Relaxed point defects in In2Te2Se (Cc)

Each is one defect in a periodic cell, named by the atoms that it adds and removes. Nearby atoms may have rearranged, and its site needn't be the most stable one. Unless it was free, the lattice is the bulk crystal's, which may come from another functional.

One Se vacancy (In24Se11Te24), relaxed in r2SCAN+rVV10:
59
Lattice="0 12.8647 0 -11.1836 -19.297 -0.1618 -4.8072 0 13.9075" pbc="T T T"
In -10.961 -9.546 -0.082
In -7.112 -3.184 -0.066
In -7.443 -11.82 0.018
In -3.47 3.316 0.048
In -3.653 -5.406 0.071
Te -7.285 -7.384 2.349
Te -11.176 -14.316 2.385
Te -3.609 -0.942 2.39
Te -11.155 -9.465 2.7
Te -7.326 -3.5 2.705
Se -7.233 0.949 2.662
Se -3.291 7.4 2.697
Te -3.675 2.915 2.794
In -12.011 -16.817 3.362
In -8.414 -9.649 3.398
In -12.289 -6.868 3.381
In -4.574 -3.255 3.444
In -8.688 -1.121 3.466
In -4.809 5.385 3.522
Te -12.224 -11.922 5.687
Te -8.587 -5.463 5.8
Te -4.805 0.948 5.891
Te -12.356 -15.87 6.052
Se -12.049 -7.381 6.051
Se -8.304 -1.016 6.102
Te -8.589 -9.384 6.195
Te -4.846 -2.969 6.227
Se -4.575 5.459 6.179
In -13.279 -9.612 6.724
In -13.529 -18.262 6.94
In -9.786 -11.848 6.915
In -9.659 -3.173 6.863
In -5.86 3.253 6.902
In -6.109 -5.398 6.956
Te -13.439 -13.794 9.168
Te -9.753 -7.387 9.296
Te -6.014 -0.947 9.367
Te -13.481 -9.949 9.536
Se -13.211 -5.447 9.573
Se -9.473 0.976 9.567
Se -5.784 7.415 9.608
Te -9.794 -3.464 9.657
Te -6.041 2.984 9.709
In -14.486 -16.078 10.236
In -10.769 -9.705 10.336
In -14.692 -7.521 10.272
In -7.061 -3.263 10.391
In -11.001 -1.016 10.401
In -7.29 5.416 10.466
Te -14.739 -11.865 12.793
Te -10.906 -5.478 12.756
Se -14.381 -7.415 12.946
Te -7.316 0.927 12.923
Se -10.732 -0.946 13.05
Te -14.668 -15.734 13.054
Te -10.998 -9.406 13.125
Se -6.959 5.451 13.11
Te -7.29 -2.948 13.18
In -4.702 1.091 13.434
